Relaxed crystal structures

Ba3Mn2IrO9 (R-3m), relaxed in r2SCAN+U:
{"group": "R-3m", "cell": {"a": 5.675, "c": 21.682}, "sites": [["Ba", "3a", 0, 0, 0], ["Ba", "6c", 0, 0, 0.2226], ["Mn", "6c", 0, 0, 0.3796], ["Ir", "3b", 0, 0, 0.5], ["O", "9e", 0.5, 0, 0], ["O", "18h", 0.15, 0.85, 0.5623]]}

Sr3MnTc2O9 (C2/c), relaxed in r2SCAN+U:
{"group": "C2/c", "cell": {"a": 9.838, "b": 5.456, "c": 13.639, "beta": 93.1}, "sites": [["Sr", "4e", 0, 0.0025, 0.25], ["Sr", "8f", 0.1682, 0.4987, 0.9189], ["Mn", "4a", 0, 0, 0], ["Tc", "8f", 0.1634, 0.4998, 0.6655], ["O", "4e", 0, 0.4994, 0.25], ["O", "8f", 0.0652, 0.2821, 0.0722], ["O", "8f", 0.0886, 0.2102, 0.596], ["O", "8f", 0.1813, 0.0008, 0.4153], ["O", "8f", 0.2392, 0.2174, 0.239]]}

Ca2MnTc3O9 (Pnma), relaxed in r2SCAN+U:
{"group": "Pnma", "cell": {"a": 5.497, "b": 23.058, "c": 5.352}, "sites": [["Ca", "8d", 0.0558, 0.0836, 0.986], ["Mn", "4c", 0.9511, 0.25, 0.0075], ["Tc", "4b", 0, 0, 0.5], ["Tc", "8d", 0.001, 0.1683, 0.5014], ["O", "8d", 0.4731, 0.0843, 0.0942], ["O", "4c", 0.5617, 0.25, 0.8777], ["O", "8d", 0.2983, 0.0156, 0.6984], ["O", "8d", 0.2979, 0.1497, 0.6987], ["O", "8d", 0.6907, 0.1873, 0.3134]]}

Sr2MnTc3O9 (Pnma), relaxed in r2SCAN+U:
{"group": "Pnma", "cell": {"a": 5.518, "b": 23.504, "c": 5.492}, "sites": [["Sr", "8d", 0.0266, 0.0837, 0.994], ["Mn", "4c", 0.9532, 0.25, 0.0036], ["Tc", "4b", 0, 0, 0.5], ["Tc", "8d", -0.0053, 0.1702, 0.5039], ["O", "8d", 0.4898, 0.0851, 0.06], ["O", "4c", 0.5478, 0.25, 0.8846], ["O", "8d", 0.2771, 0.0095, 0.7225], ["O", "8d", 0.2866, 0.1561, 0.707], ["O", "8d", 0.687, 0.1869, 0.3077]]}

BaMnFe4O8 (P-31m), relaxed in r2SCAN+U:
{"group": "P-31m", "cell": {"a": 5.365, "c": 7.316}, "sites": [["Ba", "1a", 0, 0, 0], ["Mn", "1b", 0, 0, 0.5], ["Fe", "4h", "1/3", "2/3", 0.2533], ["O", "2c", "1/3", "2/3", 0], ["O", "6k", 0.322, 0, 0.3174]]}

BaMnFe4O8 (P-31m), relaxed in HSE06:
{"group": "P-31m", "cell": {"a": 5.355, "c": 7.34}, "sites": [["Ba", "1a", 0, 0, 0], ["Mn", "1b", 0, 0, 0.5], ["Fe", "4h", "1/3", "2/3", 0.251], ["O", "2c", "1/3", "2/3", 0], ["O", "6k", 0.3239, 0, 0.3154]]}

Ca2MnTc3O9 (Pnma), relaxed in HSE06:
{"group": "Pnma", "cell": {"a": 5.478, "b": 23.004, "c": 5.346}, "sites": [["Ca", "8d", 0.0532, 0.0836, 0.9868], ["Mn", "4c", 0.9531, 0.25, 0.0076], ["Tc", "4b", 0, 0, 0.5], ["Tc", "8d", 0.0009, 0.1685, 0.5017], ["O", "8d", 0.4732, 0.0844, 0.0918], ["O", "4c", 0.5597, 0.25, 0.8796], ["O", "8d", 0.2968, 0.0153, 0.7004], ["O", "8d", 0.2972, 0.1501, 0.6998], ["O", "8d", 0.6924, 0.1871, 0.3112]]}

SrMnFe4O8 (P-31m), relaxed in r2SCAN+U:
{"group": "P-31m", "cell": {"a": 5.331, "c": 7.263}, "sites": [["Sr", "1a", 0, 0, 0], ["Mn", "1b", 0, 0, 0.5], ["Fe", "4h", "1/3", "2/3", 0.2528], ["O", "2c", "1/3", "2/3", 0], ["O", "6k", 0.3157, 0, 0.3127]]}

BaMnFe4O8 (P31c), relaxed in r2SCAN+U:
{"group": "P31c", "cell": {"a": 5.345, "c": 14.289}, "sites": [["Ba", "2a", 0, 0, 0.005], ["Fe", "2a", 0, 0, 0.2506], ["Mn", "2b", "1/3", "2/3", 0.1377], ["Fe", "2b", "1/3", "2/3", 0.8722], ["Fe", "2b", "1/3", "2/3", 0.3739], ["Fe", "2b", "1/3", "2/3", 0.6327], ["O", "2b", "1/3", "2/3", 0.9992], ["O", "2b", "1/3", "2/3", 0.5026], ["O", "6c", 0.3109, 0.0219, 0.1693], ["O", "6c", 0.6864, -0.0055, 0.3395]]}

K2BaMnFe2O6 (I-42d), relaxed in r2SCAN+U:
{"group": "I-42d", "cell": {"a": 5.747, "c": 23.421}, "sites": [["K", "8c", 0, 0, 0.1609], ["Ba", "4b", 0, 0, 0.5], ["Mn", "4a", 0, 0, 0], ["Fe", "8c", 0, 0, 0.334], ["O", "8d", 0.6367, 0.25, 0.125], ["O", "16e", 0.2659, 0.1499, 0.0422]]}

BaMnFe3ScO8 (P3), relaxed in r2SCAN+U:
{"group": "P3", "cell": {"a": 5.385, "c": 7.325}, "sites": [["Ba", "1a", 0, 0, 0.01], ["Sc", "1a", 0, 0, 0.5001], ["Mn", "1b", "1/3", "2/3", 0.2669], ["Fe", "1b", "1/3", "2/3", 0.7516], ["Fe", "1c", "2/3", "1/3", 0.2559], ["Fe", "1c", "2/3", "1/3", 0.7502], ["O", "1b", "1/3", "2/3", -0.0016], ["O", "1c", "2/3", "1/3", 0.0012], ["O", "3d", 0.3156, 0.0196, 0.3289], ["O", "3d", 0.6827, 0.0018, 0.6824]]}

RaMnFe4O8 (P31c), relaxed in r2SCAN+U:
{"group": "P31c", "cell": {"a": 5.361, "c": 14.381}, "sites": [["Ra", "2a", 0, 0, 0.005], ["Fe", "2a", 0, 0, 0.2509], ["Mn", "2b", "1/3", "2/3", 0.1378], ["Fe", "2b", "1/3", "2/3", 0.8722], ["Fe", "2b", "1/3", "2/3", 0.3748], ["Fe", "2b", "1/3", "2/3", 0.6337], ["O", "2b", "1/3", "2/3", 0.999], ["O", "2b", "1/3", "2/3", 0.5035], ["O", "6c", 0.3133, 0.022, 0.1714], ["O", "6c", 0.6833, -0.006, 0.3389]]}

Ba2Mn2Fe7GaO16 (P2), relaxed in r2SCAN+U:
{"group": "P2", "cell": {"a": 5.357, "b": 9.28, "c": 14.635, "beta": 90}, "sites": [["Ba", "1a", 0, 0.0018, 0], ["Ba", "1c", 0.5, 0.499, 0], ["Ba", "1b", 0, 0, 0.5], ["Ba", "1d", 0.5, 0.5007, 0.5], ["Mn", "2e", -0.0005, 0.0021, 0.2498], ["Mn", "2e", 0.5005, 0.4986, 0.2493], ["Ga", "2e", -0.0006, 0.3338, 0.1253], ["Fe", "2e", 0.5006, 0.8336, 0.1266], ["Fe", "2e", 0.0007, 0.6667, 0.1264], ["Fe", "2e", 0.4993, 0.1673, 0.1264], ["Fe", "2e", 0, 0.334, 0.3735], ["Fe", "2e", 0.5, 0.8333, 0.3734], ["Fe", "2e", 0.0001, 0.6672, 0.3732], ["Fe", "2e", 0.4999, 0.1668, 0.3734], ["O", "1a", 0, 0.3322, 0], ["O", "1a", 0, 0.667, 0], ["O", "1c", 0.5, 0.8344, 0], ["O", "1c", 0.5, 0.1665, 0], ["O", "1b", 0, 0.3342, 0.5], ["O", "1b", 0, 0.6678, 0.5], ["O", "1d", 0.5, 0.8331, 0.5], ["O", "1d", 0.5, 0.1662, 0.5], ["O", "2e", 0.3231, 0.0007, 0.1587], ["O", "2e", 0.842, 0.1644, 0.1593], ["O", "2e", 0.8401, 0.8395, 0.1584], ["O", "2e", 0.8228, 0.4968, 0.1587], ["O", "2e", 0.3397, 0.6608, 0.1582], ["O", "2e", 0.3323, 0.3398, 0.159], ["O", "2e", 0.6781, 0, 0.341], ["O", "2e", 0.1604, 0.1612, 0.3416], ["O", "2e", 0.1611, 0.8398, 0.3409], ["O", "2e", 0.1788, 0.5005, 0.3414], ["O", "2e", 0.6609, 0.6611, 0.3408], ["O", "2e", 0.6607, 0.3394, 0.3415]]}

KMnFe4O8 (P21/c), relaxed in r2SCAN+U:
{"group": "P2_1/c", "cell": {"a": 7.112, "b": 9.233, "c": 5.232, "beta": 88.04}, "sites": [["K", "2a", 0, 0, 0], ["Mn", "2b", 0.5, 0, 0], ["Fe", "4e", 0.24, 0.3325, -0.0208], ["Fe", "4e", 0.2699, 0.6657, 0.0075], ["O", "4e", -0.0164, 0.3379, -0.0307], ["O", "4e", 0.3365, -0.0013, 0.3036], ["O", "4e", 0.3129, 0.1595, 0.8173], ["O", "4e", 0.3483, 0.8426, 0.8515]]}

Ba2Mn2Fe7AlO16 (P2), relaxed in r2SCAN+U:
{"group": "P2", "cell": {"a": 5.341, "b": 9.257, "c": 14.589, "beta": 89.98}, "sites": [["Ba", "1a", 0, 0.0027, 0], ["Ba", "1c", 0.5, 0.5048, 0], ["Ba", "1b", 0, 0.003, 0.5], ["Ba", "1d", 0.5, 0.5044, 0.5], ["Mn", "2e", -0.0009, 0.0082, 0.2485], ["Mn", "2e", 0.5007, 0.4992, 0.2473], ["Al", "2e", -0.001, 0.3366, 0.1202], ["Fe", "2e", 0.5009, 0.8375, 0.1271], ["Fe", "2e", -0.0001, 0.6671, 0.127], ["Fe", "2e", 0.5002, 0.1738, 0.1266], ["Fe", "2e", -0.0005, 0.3381, 0.373], ["Fe", "2e", 0.5006, 0.8361, 0.3728], ["Fe", "2e", 0.0008, 0.6711, 0.3728], ["Fe", "2e", 0.4994, 0.1696, 0.3732], ["O", "1a", 0, 0.336, 0], ["O", "1a", 0, 0.6705, 0], ["O", "1c", 0.5, 0.8381, 0], ["O", "1c", 0.5, 0.1699, 0], ["O", "1b", 0, 0.3386, 0.5], ["O", "1b", 0, 0.6719, 0.5], ["O", "1d", 0.5, 0.8357, 0.5], ["O", "1d", 0.5, 0.1686, 0.5], ["O", "2e", 0.3261, 0.0057, 0.1592], ["O", "2e", 0.8468, 0.1756, 0.1565], ["O", "2e", 0.8417, 0.8418, 0.1586], ["O", "2e", 0.8291, 0.4922, 0.1555], ["O", "2e", 0.3406, 0.6637, 0.1581], ["O", "2e", 0.3168, 0.343, 0.156], ["O", "2e", 0.6785, 0.0033, 0.34], ["O", "2e", 0.1594, 0.1647, 0.3415], ["O", "2e", 0.1615, 0.8439, 0.3401], ["O", "2e", 0.1796, 0.5042, 0.3407], ["O", "2e", 0.6616, 0.6637, 0.3393], ["O", "2e", 0.6594, 0.3424, 0.3407]]}

Ba2Mn2Fe7GaO16 (Pc), relaxed in r2SCAN+U:
{"group": "Pc", "cell": {"a": 14.647, "b": 9.282, "c": 5.352, "beta": 89.93}, "sites": [["Ba", "2a", 0, 0.752, 0], ["Ba", "2a", 0.5007, 0.7499, 0.0019], ["Mn", "2a", 0.2507, 0.7515, 0.0036], ["Mn", "2a", 0.7506, 0.75, 0.0012], ["Ga", "2a", 0.1275, 0.0827, -0.0015], ["Fe", "2a", 0.1267, 0.4169, 0.0016], ["Fe", "2a", 0.3751, 0.083, 0.0026], ["Fe", "2a", 0.3735, 0.4162, 0.0024], ["Fe", "2a", 0.6281, 0.084, 0.0018], ["Fe", "2a", 0.6266, 0.4172, 0.0013], ["Fe", "2a", 0.875, 0.0828, 0.0009], ["Fe", "2a", 0.8739, 0.4161, 0.0006], ["O", "2a", 0.0019, 0.0829, 0.0036], ["O", "2a", 0.0005, 0.416, -0.0014], ["O", "2a", 0.5017, 0.0839, 0.0045], ["O", "2a", 0.5, 0.417, -0.0004], ["O", "2a", 0.1602, 0.753, 0.3247], ["O", "2a", 0.1612, 0.9159, 0.8321], ["O", "2a", 0.1585, 0.5907, 0.8396], ["O", "2a", 0.3421, 0.7511, 0.6811], ["O", "2a", 0.3433, 0.9095, 0.1644], ["O", "2a", 0.3408, 0.5879, 0.1617], ["O", "2a", 0.6596, 0.7487, 0.323], ["O", "2a", 0.6602, 0.9119, 0.843], ["O", "2a", 0.6589, 0.5904, 0.839], ["O", "2a", 0.8418, 0.7509, 0.679], ["O", "2a", 0.8421, 0.9098, 0.1635], ["O", "2a", 0.8418, 0.5882, 0.1594]]}

Ba2Mn2Fe7GaO16 (Pc), relaxed in r2SCAN+U:
{"group": "Pc", "cell": {"a": 5.344, "b": 9.248, "c": 14.361, "beta": 89.98}, "sites": [["Ba", "2a", 0, 0.0082, 0.002], ["Ba", "2a", 0.5031, 0.4935, 0.0023], ["Mn", "2a", -0.0023, -0.0003, 0.25], ["Ga", "2a", 0.5032, 0.5011, 0.2497], ["Mn", "2a", 0.0023, 0.3359, 0.1344], ["Fe", "2a", 0.5004, 0.8304, 0.1294], ["Fe", "2a", -0.0008, 0.6629, 0.1291], ["Fe", "2a", 0.5028, 0.1703, 0.1306], ["Fe", "2a", 0.0049, 0.3373, 0.3715], ["Fe", "2a", 0.4957, 0.8303, 0.3719], ["Fe", "2a", -0.0012, 0.6633, 0.3696], ["Fe", "2a", 0.5015, 0.171, 0.3721], ["O", "2a", -0.0051, 0.3386, 0.9962], ["O", "2a", 0.0034, 0.6593, 0], ["O", "2a", 0.5008, 0.8249, 0.0005], ["O", "2a", 0.4941, 0.1741, 0.0005], ["O", "2a", 0.3247, -0.0009, 0.1595], ["O", "2a", 0.8374, 0.1491, 0.1602], ["O", "2a", 0.8415, 0.8365, 0.1594], ["O", "2a", 0.7975, 0.5092, 0.1682], ["O", "2a", 0.3415, 0.6555, 0.1671], ["O", "2a", 0.3649, 0.3504, 0.1686], ["O", "2a", 0.6732, -0.0003, 0.343], ["O", "2a", 0.1599, 0.1631, 0.3412], ["O", "2a", 0.1577, 0.8396, 0.3398], ["O", "2a", 0.1991, 0.4997, 0.334], ["O", "2a", 0.6517, 0.6528, 0.3347], ["O", "2a", 0.6604, 0.3477, 0.3365]]}
